Relaxed structures: Os(0001) on ZrN(110) (rock salt structure)

The metal film is strained to fit the substrate, and the learned potential PET-MAD placed it. DFT then relaxed the substrate's upper half and the film's two nearest planes, with the rest of the film rigid.

The interface (36 N, 56 Os and 36 Zr atoms), relaxed in r2SCAN+rVV10:
128
Lattice="0 4.5771 0 -19.4192 0 0 0 0 27.8477" pbc="T T F"
N -17.8 0 5.5
N -14.564 0 5.5
N -11.327 0 5.5
N -8.091 0 5.5
N -4.854 0 5.5
N -1.617 0 5.5
Zr -17.8 2.29 5.529
Zr -14.563 2.29 5.529
Zr -11.327 2.29 5.529
Zr -8.09 2.29 5.529
Zr -4.854 2.29 5.529
Zr -1.617 2.29 5.529
Zr -16.181 0.001 6.931
Zr -12.945 0.001 6.931
Zr -9.709 0.001 6.931
Zr -6.472 0.001 6.931
Zr -3.235 0.001 6.931
Zr 0.001 0.001 6.931
N -16.182 2.29 6.994
N -12.945 2.29 6.994
N -9.709 2.29 6.994
N -6.472 2.29 6.994
N -3.236 2.29 6.994
N 0.001 2.29 6.994
N -17.801 0 8.634
N -14.564 0 8.634
N -11.328 0 8.634
N -8.091 0 8.634
N -4.855 0 8.634
N -1.618 0 8.634
Zr -17.801 2.289 8.633
Zr -14.564 2.289 8.633
Zr -11.328 2.289 8.633
Zr -8.091 2.289 8.633
Zr -4.855 2.289 8.633
Zr -1.618 2.289 8.633
N -6.473 2.29 10.246
Zr -9.691 0 10.265
Zr -6.473 0.002 10.257
Zr -3.255 0 10.265
N -16.182 2.285 10.269
N -12.923 2.286 10.27
N -9.683 2.289 10.251
N -3.263 2.289 10.252
N -0.022 2.286 10.27
Zr -16.182 4.573 10.286
Zr -12.927 4.575 10.279
Zr -0.019 4.575 10.279
N -8.053 0.004 11.876
N -4.894 0.004 11.876
Zr -11.235 2.287 11.931
Zr -8.051 2.294 11.912
Zr -4.896 2.294 11.912
Zr -1.711 2.287 11.932
N -14.502 4.57 11.95
N -11.239 4.576 11.898
N -1.708 4.576 11.899
Zr -17.856 2.281 11.968
Zr -14.507 2.281 11.967
N -17.861 4.569 11.951
N -16.181 2.279 13.254
N -12.815 2.284 13.363
N -9.597 2.291 13.423
N -6.474 2.295 13.428
N -3.351 2.291 13.423
N -0.129 2.283 13.359
Zr -9.605 0.005 13.531
Zr -6.474 0.01 13.544
Zr -3.343 0.005 13.53
Zr -16.18 4.56 13.47
Zr -12.792 4.564 13.502
Zr -0.153 4.564 13.501
Os -9.332 2.294 15.689
Os -6.477 2.292 15.681
Os -3.623 2.294 15.69
Os -12.134 2.303 15.792
Os -0.823 2.303 15.797
Os -10.789 0.012 15.899
Os -7.925 0.01 15.877
Os -5.029 0.01 15.878
Os -2.166 0.012 15.9
Os -18.836 0.018 15.976
Os -16.189 0.028 16.038
Os -13.543 0.018 15.974
Os -17.533 2.303 15.952
Os -14.844 2.303 15.95
Os -7.872 3.017 17.936
Os -5.083 3.017 17.936
Os -6.478 0.749 17.986
Os -12.039 0.757 18.041
Os -9.271 0.751 17.998
Os -3.685 0.751 17.999
Os -0.918 0.757 18.042
Os -18.964 3.034 18.021
Os -13.411 3.034 18.019
Os -10.651 3.025 17.954
Os -2.306 3.025 17.955
Os -17.573 0.756 18.099
Os -14.803 0.756 18.098
Os -16.188 3.037 18.069
Os -17.575 2.287 20.166
Os -14.801 2.287 20.166
Os -12.027 2.287 20.166
Os -9.252 2.287 20.166
Os -6.478 2.287 20.166
Os -3.704 2.287 20.166
Os -0.93 2.287 20.166
Os -18.962 4.576 20.166
Os -16.188 4.576 20.166
Os -13.414 4.576 20.166
Os -10.639 4.576 20.166
Os -7.865 4.576 20.166
Os -5.091 4.576 20.166
Os -2.317 4.576 20.166
Os -17.575 0.761 22.321
Os -14.801 0.761 22.321
Os -12.027 0.761 22.321
Os -9.252 0.761 22.321
Os -6.478 0.761 22.321
Os -3.704 0.761 22.321
Os -0.93 0.761 22.321
Os -18.962 3.05 22.321
Os -16.188 3.05 22.321
Os -13.414 3.05 22.321
Os -10.639 3.05 22.321
Os -7.865 3.05 22.321
Os -5.091 3.05 22.321
Os -2.317 3.05 22.321

The substrate's slab alone (36 N and 36 Zr atoms), relaxed in r2SCAN+rVV10:
72
Lattice="0 4.5771 0 -19.4192 0 0 0 0 27.8477" pbc="T T F"
N -17.8 0 5.5
N -14.564 0 5.5
N -11.327 0 5.5
N -8.091 0 5.5
N -4.854 0 5.5
N -1.617 0 5.5
Zr -17.8 2.29 5.529
Zr -14.563 2.29 5.529
Zr -11.327 2.29 5.529
Zr -8.09 2.29 5.529
Zr -4.854 2.29 5.529
Zr -1.617 2.29 5.529
Zr -16.181 0.001 6.931
Zr -12.945 0.001 6.931
Zr -9.709 0.001 6.931
Zr -6.472 0.001 6.931
Zr -3.235 0.001 6.931
Zr 0.001 0.001 6.931
N -16.182 2.29 6.994
N -12.945 2.29 6.994
N -9.709 2.29 6.994
N -6.472 2.29 6.994
N -3.236 2.29 6.994
N 0.001 2.29 6.994
N -17.801 0 8.634
N -14.564 0 8.634
N -11.328 0 8.634
N -8.091 0 8.634
N -4.855 0 8.634
N -1.618 0 8.634
Zr -17.801 2.289 8.633
Zr -14.564 2.289 8.633
Zr -11.328 2.289 8.633
Zr -8.091 2.289 8.633
Zr -4.855 2.289 8.633
Zr -1.618 2.289 8.633
N -16.182 2.288 10.248
N -12.946 2.288 10.248
N -9.709 2.288 10.248
N -6.473 2.288 10.248
N -3.236 2.288 10.248
N 0 2.288 10.248
Zr -16.182 0 10.289
Zr -12.946 0 10.289
Zr -9.709 0 10.289
Zr -6.473 0 10.289
Zr -3.236 0 10.289
Zr 0 0 10.289
N -17.801 4.577 11.915
N -14.564 4.577 11.915
N -11.328 4.577 11.915
N -8.091 4.577 11.915
N -4.855 4.577 11.915
N -1.618 4.577 11.915
Zr -17.801 2.288 11.965
Zr -14.564 2.288 11.965
Zr -11.328 2.288 11.965
Zr -8.091 2.288 11.965
Zr -4.855 2.288 11.965
Zr -1.618 2.288 11.965
N -16.183 2.288 13.399
N -12.946 2.288 13.399
N -9.71 2.288 13.399
N -6.473 2.288 13.399
N -3.236 2.288 13.399
N 0 2.288 13.399
Zr -16.183 4.577 13.374
Zr -12.946 4.577 13.375
Zr -9.71 4.577 13.374
Zr -6.473 4.577 13.375
Zr -3.236 4.577 13.375
Zr 0 4.577 13.374

The strained film alone (56 Os atoms), relaxed in r2SCAN+rVV10:
56
Lattice="0 4.5771 0 -19.4192 0 0 0 0 27.8477" pbc="T T F"
Os -17.725 2.189 15.731
Os -14.951 2.189 15.731
Os -12.177 2.189 15.731
Os -9.403 2.189 15.731
Os -6.629 2.189 15.731
Os -3.854 2.189 15.731
Os -1.08 2.189 15.731
Os -19.112 4.478 15.731
Os -16.338 4.478 15.731
Os -13.564 4.478 15.731
Os -10.79 4.478 15.731
Os -8.016 4.478 15.731
Os -5.242 4.478 15.731
Os -2.467 4.478 15.731
Os -17.725 0.649 17.831
Os -14.951 0.649 17.831
Os -12.177 0.649 17.831
Os -9.403 0.649 17.831
Os -6.629 0.649 17.831
Os -3.854 0.649 17.831
Os -1.08 0.649 17.831
Os -19.112 2.938 17.831
Os -16.338 2.938 17.831
Os -13.564 2.938 17.831
Os -10.79 2.938 17.831
Os -8.016 2.938 17.831
Os -5.241 2.938 17.831
Os -2.467 2.938 17.831
Os -17.725 2.197 19.989
Os -14.951 2.197 19.989
Os -12.177 2.197 19.989
Os -9.402 2.197 19.989
Os -6.628 2.197 19.989
Os -3.854 2.197 19.989
Os -1.08 2.197 19.989
Os -19.112 4.485 19.989
Os -16.338 4.485 19.989
Os -13.564 4.485 19.989
Os -10.79 4.485 19.989
Os -8.015 4.485 19.989
Os -5.241 4.485 19.989
Os -2.467 4.485 19.989
Os -17.725 0.671 22.145
Os -14.951 0.671 22.145
Os -12.177 0.671 22.145
Os -9.403 0.671 22.145
Os -6.628 0.671 22.145
Os -3.854 0.671 22.145
Os -1.08 0.671 22.145
Os -19.112 2.96 22.145
Os -16.338 2.96 22.145
Os -13.564 2.96 22.145
Os -10.79 2.96 22.145
Os -8.015 2.96 22.145
Os -5.241 2.96 22.145
Os -2.467 2.96 22.145
